Relaxed crystal structures

La12Bi3TaO28 (C2/m), relaxed in r2SCANh:
{"group": "C2/m", "cell": {"a": 19.337, "b": 7.812, "c": 11.139, "beta": 124.86}, "sites": [["La", "2a", 0, 0, 0], ["La", "2d", 0, 0.5, 0.5], ["La", "4i", 0.2493, 0, 0.2496], ["La", "8j", 0.1239, 0.2336, 0.3912], ["La", "8j", 0.1239, 0.2629, 0.8862], ["Bi", "2b", 0, 0.5, 0], ["Bi", "4i", 0.2498, 0, 0.7502], ["Ta", "2c", 0, 0, 0.5], ["O", "4i", 0.1211, 0, 0.5634], ["O", "4i", 0.1252, 0, 0.2609], ["O", "4i", 0.125, 0, 0.9971], ["O", "4i", 0.3751, 0, 0.9439], ["O", "4i", 0.3764, 0, 0.2431], ["O", "4i", 0.3756, 0, 0.5042], ["O", "8j", 0.0145, 0.1864, 0.6342], ["O", "8j", 0.0145, 0.3024, 0.1382], ["O", "8j", 0.237, 0.1988, 0.8602], ["O", "8j", 0.2368, 0.3043, 0.3613]]}

La12Bi3PaO28 (C2/m), relaxed in r2SCANh:
{"group": "C2/m", "cell": {"a": 19.471, "b": 7.861, "c": 11.2, "beta": 124.77}, "sites": [["La", "2a", 0, 0, 0], ["La", "2d", 0, 0.5, 0.5], ["La", "4i", 0.2499, 0, 0.2501], ["La", "8j", 0.1254, 0.237, 0.8624], ["La", "8j", 0.1253, 0.2662, 0.36], ["Bi", "2b", 0, 0.5, 0], ["Bi", "4i", 0.2512, 0, 0.7525], ["Pa", "2c", 0, 0, 0.5], ["O", "4i", 0.124, 0, 0.9891], ["O", "4i", 0.1245, 0, 0.2541], ["O", "4i", 0.1276, 0, 0.7011], ["O", "4i", 0.3728, 0, 0.5081], ["O", "4i", 0.3737, 0, 0.2459], ["O", "4i", 0.3752, 0, 0.8076], ["O", "8j", 0.0123, 0.2059, 0.3876], ["O", "8j", 0.0135, 0.3035, 0.8907], ["O", "8j", 0.2351, 0.1946, 0.6123], ["O", "8j", 0.2348, 0.3015, 0.1123]]}

La12Bi3AsO28 (C2/m), relaxed in r2SCANh:
{"group": "C2/m", "cell": {"a": 19.227, "b": 7.791, "c": 11.095, "beta": 124.85}, "sites": [["La", "2a", 0, 0, 0], ["La", "2d", 0, 0.5, 0.5], ["La", "4i", 0.2492, 0, 0.2499], ["La", "8j", 0.1233, 0.2316, 0.3926], ["La", "8j", 0.1234, 0.2606, 0.8841], ["Bi", "2b", 0, 0.5, 0], ["Bi", "4i", 0.2476, 0, 0.7488], ["As", "2c", 0, 0, 0.5], ["O", "4i", 0.1169, 0, 0.5605], ["O", "4i", 0.1253, 0, 0.9976], ["O", "4i", 0.1259, 0, 0.2609], ["O", "4i", 0.3746, 0, 0.9428], ["O", "4i", 0.3766, 0, 0.5059], ["O", "4i", 0.3789, 0, 0.2453], ["O", "8j", 0.0142, 0.3017, 0.139], ["O", "8j", 0.0162, 0.1705, 0.6286], ["O", "8j", 0.238, 0.2009, 0.8619], ["O", "8j", 0.2381, 0.3047, 0.363]]}

La12Bi3SbO28 (C2/m), relaxed in r2SCANh:
{"group": "C2/m", "cell": {"a": 19.356, "b": 7.818, "c": 11.145, "beta": 124.93}, "sites": [["La", "2a", 0, 0, 0], ["La", "2d", 0, 0.5, 0.5], ["La", "4i", 0.2497, 0, 0.2498], ["La", "8j", 0.1242, 0.2342, 0.3905], ["La", "8j", 0.1241, 0.2628, 0.8867], ["Bi", "2b", 0, 0.5, 0], ["Bi", "4i", 0.2491, 0, 0.7499], ["Sb", "2c", 0, 0, 0.5], ["O", "4i", 0.121, 0, 0.5606], ["O", "4i", 0.1251, 0, 0.9973], ["O", "4i", 0.1256, 0, 0.2606], ["O", "4i", 0.3749, 0, 0.943], ["O", "4i", 0.3757, 0, 0.5046], ["O", "4i", 0.3767, 0, 0.2427], ["O", "8j", 0.0142, 0.3025, 0.138], ["O", "8j", 0.0147, 0.1857, 0.6341], ["O", "8j", 0.237, 0.1988, 0.8605], ["O", "8j", 0.2373, 0.3044, 0.3614]]}

La12Bi3NbO28 (C2/m), relaxed in r2SCANh:
{"group": "C2/m", "cell": {"a": 19.341, "b": 7.81, "c": 11.135, "beta": 124.85}, "sites": [["La", "2a", 0, 0, 0], ["La", "2d", 0, 0.5, 0.5], ["La", "4i", 0.2493, 0, 0.2497], ["La", "8j", 0.1239, 0.2335, 0.3913], ["La", "8j", 0.124, 0.263, 0.8864], ["Bi", "2b", 0, 0.5, 0], ["Bi", "4i", 0.2498, 0, 0.75], ["Nb", "2c", 0, 0, 0.5], ["O", "4i", 0.1215, 0, 0.5629], ["O", "4i", 0.1251, 0, 0.2607], ["O", "4i", 0.125, 0, 0.997], ["O", "4i", 0.3751, 0, 0.9438], ["O", "4i", 0.3756, 0, 0.5042], ["O", "4i", 0.3765, 0, 0.2431], ["O", "8j", 0.0144, 0.1863, 0.6339], ["O", "8j", 0.0143, 0.3023, 0.1381], ["O", "8j", 0.237, 0.1988, 0.8602], ["O", "8j", 0.2366, 0.3039, 0.3611]]}

La12Bi3NbO28 (P2/m), no spin, relaxed in r2SCANh:
{"group": "P2/m", "cell": {"a": 7.935, "b": 7.81, "c": 11.137, "beta": 90.29}, "sites": [["La", "1a", 0, 0, 0], ["La", "1d", 0.5, 0, 0], ["La", "1f", 0, 0.5, 0.5], ["La", "1h", 0.5, 0.5, 0.5], ["La", "4o", 0.2505, 0.263, 0.7629], ["La", "4o", 0.2536, 0.2335, 0.2669], ["Bi", "1b", 0, 0.5, 0], ["Bi", "1c", 0, 0, 0.5], ["Bi", "1e", 0.5, 0.5, 0], ["Nb", "1g", 0.5, 0, 0.5], ["O", "2m", 0.2495, 0, 0.8716], ["O", "2m", 0.2514, 0, 0.1357], ["O", "2m", 0.257, 0, 0.4415], ["O", "2n", 0.2501, 0.5, 0.931], ["O", "2n", 0.2515, 0.5, 0.6334], ["O", "2n", 0.2516, 0.5, 0.3718], ["O", "4o", 0.0236, 0.1975, 0.6235], ["O", "4o", 0.029, 0.3026, 0.1241], ["O", "4o", 0.4702, 0.1864, 0.6195], ["O", "4o", 0.4727, 0.3024, 0.1238]]}
